Relaxed structures from a DFT study of Cl substituting for Ru at the Σ9 (221)[1-10] symmetric tilt grain boundary in CsCl-type RuAl

They can include metastable forms and reference structures, such as a clean host or a free molecule. Learned potentials proposed many of the starting structures, and made any amorphous part.

A slab (72 Al, 1 Cl and 71 Ru atoms, net moment 5.5 μB), relaxed in r2SCAN with the first 21 atoms held:
144
Lattice="6.328 6.328 0 -6.328 6.328 0 0 0 36.23" pbc="T T F"
Al -2.109 6.254 15.664
Al 2.109 6.254 15.664
Al 0 12.582 15.664
Ru -4.219 7.867 16.067
Ru 0 7.867 16.067
Ru 4.219 7.867 16.067
Ru -2.109 4.2 17.331
Ru 2.109 4.2 17.331
Al -4.219 5.71 17.33
Al 0 5.71 17.33
Al 4.219 5.71 17.33
Ru 0 10.528 17.331
Al 0 2.807 17.37
Al -2.109 9.135 17.37
Al 2.109 9.135 17.37
Ru -4.219 7.859 18.601
Ru 0 7.859 18.601
Ru 4.219 7.859 18.601
Al -2.109 6.256 18.995
Al 2.109 6.256 18.995
Al 0 12.584 18.995
Ru -0.02 5.01 6.515
Ru 4.237 5.011 6.515
Al 2.109 6.486 6.796
Al -6.23 6.372 6.854
Al -2.208 6.372 6.855
Ru -0.024 7.677 7.27
Ru 4.242 7.677 7.27
Ru -4.219 7.759 7.276
Al 2.108 9.146 7.724
Al 0.011 2.722 7.784
Al -2.12 9.05 7.784
Ru 2.109 4.262 8.026
Ru -2.025 4.173 8.106
Ru -0.086 10.501 8.105
Al -4.219 5.561 8.654
Al 0.002 5.667 8.874
Al 4.216 5.668 8.874
Ru 0.036 0.671 9.292
Ru -2.146 6.999 9.292
Ru 2.109 7.041 9.262
Al 2.109 2.135 9.731
Al -0.012 8.424 9.75
Al 4.23 8.424 9.751
Ru 0.008 3.498 10.221
Ru -2.117 9.826 10.22
Ru 2.109 9.83 10.173
Al -2.11 4.866 10.678
Al 2.109 4.895 10.673
Al 0.001 11.195 10.678
Ru -4.218 6.312 11.166
Ru 0 6.322 11.247
Ru 4.22 6.322 11.247
Al 0.005 1.433 11.778
Al -2.114 7.761 11.778
Al 2.11 7.771 11.764
Ru -2.107 2.81 12.238
Ru 2.109 2.815 12.227
Ru -0.002 9.138 12.237
Al 0.001 4.179 12.693
Al -2.111 10.507 12.693
Al 2.109 10.514 12.667
Ru -2.113 5.629 13.168
Ru 2.109 5.636 13.168
Ru 0.003 11.957 13.168
Al -4.219 7.001 13.621
Al -0.002 7.011 13.658
Al 4.22 7.011 13.658
Ru 0.011 2.107 14.4
Ru -2.119 8.435 14.399
Ru 2.11 8.44 14.398
Al -2.107 3.611 14.676
Al 2.11 3.616 14.673
Al -0.002 9.939 14.676
Ru -4.218 4.898 15.135
Ru 0 4.896 15.142
Ru 4.219 4.897 15.142
Ru -4.219 4.891 19.519
Ru 0 4.891 19.518
Ru 4.218 4.89 19.518
Al -2.109 3.607 19.981
Al 2.108 3.607 19.983
Al 0 9.936 19.982
Ru 0.001 2.096 20.28
Ru -2.111 8.426 20.277
Ru 2.109 8.426 20.277
Al -4.219 6.989 21.034
Al 0 6.99 21.028
Al 4.218 6.988 21.027
Ru -2.109 5.623 21.487
Ru 2.108 5.624 21.489
Ru 0.001 11.952 21.491
Al -0.001 4.186 21.973
Al -2.109 10.516 21.975
Al 2.11 10.517 21.978
Ru -2.111 2.794 22.419
Ru 2.111 2.8 22.423
Ru 0.002 9.128 22.42
Al 0.001 1.428 22.9
Al -2.108 7.757 22.89
Al 2.108 7.753 22.902
Ru -4.218 6.322 23.484
Ru 0 6.321 23.473
Ru 4.22 6.322 23.474
Al -2.109 4.88 23.945
Al 2.11 4.886 23.959
Al 0 11.208 23.96
Ru -0.002 3.508 24.438
Ru -2.107 9.834 24.441
Ru 2.107 9.833 24.448
Al -2.108 2.12 24.911
Al 2.106 2.129 24.919
Al 0.001 8.451 24.915
Ru 0.002 0.674 25.413
Ru -2.112 7.013 25.393
Ru 2.105 7.012 25.416
Al -4.218 5.583 25.986
Al -0.002 5.597 25.968
Al 4.218 5.579 25.964
Ru -2.116 4.227 26.431
Ru 2.099 4.219 26.451
Ru 0.01 10.545 26.468
Al -0.007 2.785 26.896
Al -2.12 9.1 26.889
Al 2.125 9.134 26.929
Ru -4.233 7.704 27.363
Ru 0.014 7.729 27.368
Ru 4.21 7.695 27.35
Al -2.105 6.341 27.872
Al 2.112 6.335 27.93
Al -0.006 12.638 27.92
Ru -0.013 4.911 28.48
Ru 4.204 4.855 28.468
Ru -4.154 4.914 28.6
Al -2.064 3.464 28.815
Al 2.071 3.479 28.878
Al -0.044 9.812 28.879
Ru -0.03 2.099 29.367
Ru -2.125 8.429 29.361
Ru 2.175 8.476 29.396
Al 4.204 7.03 29.719
Al 0.029 7.093 29.727
Al -4.255 7.161 29.749
Cl 1.35 10.352 30.802

A slab (72 Al and 72 Ru atoms, net moment 5.5 μB), relaxed in r2SCAN with the first 21 atoms held:
144
Lattice="6.328 6.328 0 -6.328 6.328 0 0 0 36.23" pbc="T T F"
Al -2.109 6.254 15.664
Al 2.109 6.254 15.664
Al 0 12.582 15.664
Ru -4.219 7.867 16.067
Ru 0 7.867 16.067
Ru 4.219 7.867 16.067
Ru -2.109 4.2 17.331
Ru 2.109 4.2 17.331
Al -4.219 5.71 17.33
Al 0 5.71 17.33
Al 4.219 5.71 17.33
Ru 0 10.528 17.331
Al 0 2.807 17.37
Al -2.109 9.135 17.37
Al 2.109 9.135 17.37
Ru -4.219 7.859 18.601
Ru 0 7.859 18.601
Ru 4.219 7.859 18.601
Al -2.109 6.256 18.995
Al 2.109 6.256 18.995
Al 0 12.584 18.995
Ru 4.386 6.81 5.207
Ru -0.001 5.053 6.517
Ru 4.251 4.895 6.576
Al -6.207 6.376 6.742
Al 2.172 6.516 6.656
Al -2.244 6.3 6.858
Ru -0.021 7.613 7.244
Ru -4.201 7.748 7.255
Ru 4.244 7.856 7.318
Al 2.021 9.168 7.707
Al 0.095 2.77 7.796
Al -2.099 8.97 7.811
Ru 2.153 4.293 7.989
Ru -2.029 4.101 8.104
Ru -0.1 10.516 8.091
Al -4.23 5.558 8.644
Al 0.002 5.637 8.881
Al 4.223 5.692 8.892
Ru 0.02 0.69 9.228
Ru 2.122 7.048 9.198
Ru -2.145 6.966 9.293
Al 2.112 2.134 9.72
Al -0.007 8.417 9.737
Al -2.098 2.1 9.871
Ru 0.015 3.497 10.235
Ru -2.114 9.825 10.213
Ru 2.104 9.831 10.171
Al -2.112 4.858 10.692
Al 2.115 4.904 10.656
Al 0.004 11.213 10.665
Ru -4.223 6.314 11.162
Ru 0.008 6.323 11.238
Ru 4.217 6.312 11.261
Al 2.109 7.767 11.746
Al 0.008 1.422 11.763
Al -2.113 7.758 11.773
Ru 2.108 2.815 12.22
Ru 0 9.139 12.227
Ru -2.106 2.811 12.274
Al 0.005 4.184 12.697
Al -2.11 10.497 12.693
Al 2.106 10.519 12.665
Ru -2.111 5.631 13.169
Ru 2.11 5.636 13.165
Ru 0.003 11.957 13.166
Al -4.218 7.004 13.617
Al 0.001 7.014 13.652
Al 4.22 7.004 13.668
Ru 0.011 2.107 14.402
Ru -2.116 8.434 14.4
Ru 2.111 8.441 14.401
Al -2.106 3.62 14.694
Al 2.111 3.614 14.669
Al 0 9.937 14.671
Ru -4.22 4.901 15.134
Ru 0.003 4.899 15.143
Ru 4.22 4.893 15.144
Ru -4.219 4.89 19.518
Ru 0 4.89 19.518
Ru 4.218 4.89 19.518
Al -2.11 3.607 19.982
Al 2.109 3.607 19.982
Al -0.001 9.935 19.982
Ru 0 2.097 20.279
Ru -2.11 8.425 20.279
Ru 2.108 8.425 20.278
Al -4.219 6.988 21.03
Al -0.001 6.988 21.029
Al 4.218 6.988 21.029
Ru -2.11 5.623 21.489
Ru 2.108 5.624 21.489
Ru -0.001 11.951 21.489
Al -0.001 4.188 21.975
Al -2.11 10.515 21.975
Al 2.108 10.516 21.975
Ru -2.11 2.798 22.42
Ru 2.109 2.797 22.42
Ru 0 9.125 22.42
Al -0.001 1.427 22.899
Al -2.11 7.755 22.899
Al 2.109 7.755 22.899
Ru -4.22 6.321 23.477
Ru -0.001 6.321 23.477
Ru 4.218 6.321 23.477
Al -2.11 4.882 23.955
Al 2.109 4.882 23.954
Al -0.001 11.209 23.954
Ru 0 3.506 24.443
Ru -2.11 9.834 24.443
Ru 2.109 9.834 24.443
Al -2.109 2.122 24.914
Al 2.109 2.122 24.914
Al 0 8.45 24.914
Ru 0 0.68 25.411
Ru -2.109 7.008 25.411
Ru 2.109 7.008 25.411
Al -4.219 5.585 25.973
Al 0 5.585 25.973
Al 4.218 5.586 25.973
Ru -2.11 4.216 26.448
Ru 2.109 4.216 26.447
Ru -0.001 10.544 26.447
Al -0.001 2.787 26.904
Al -2.11 9.115 26.903
Al 2.109 9.115 26.903
Ru -4.219 7.711 27.359
Ru -0.001 7.711 27.359
Ru 4.218 7.711 27.359
Al -0.001 0 27.902
Al -2.11 6.328 27.902
Al 2.108 6.328 27.901
Ru -4.22 4.894 28.494
Ru -0.001 4.894 28.494
Ru 4.217 4.894 28.494
Al -2.11 3.473 28.87
Al 2.109 3.473 28.87
Al -0.001 9.801 28.87
Ru 0 2.109 29.372
Ru -2.11 8.437 29.372
Ru 2.109 8.437 29.372
Al -4.219 7.09 29.735
Al -0.001 7.09 29.735
Al 4.218 7.091 29.735
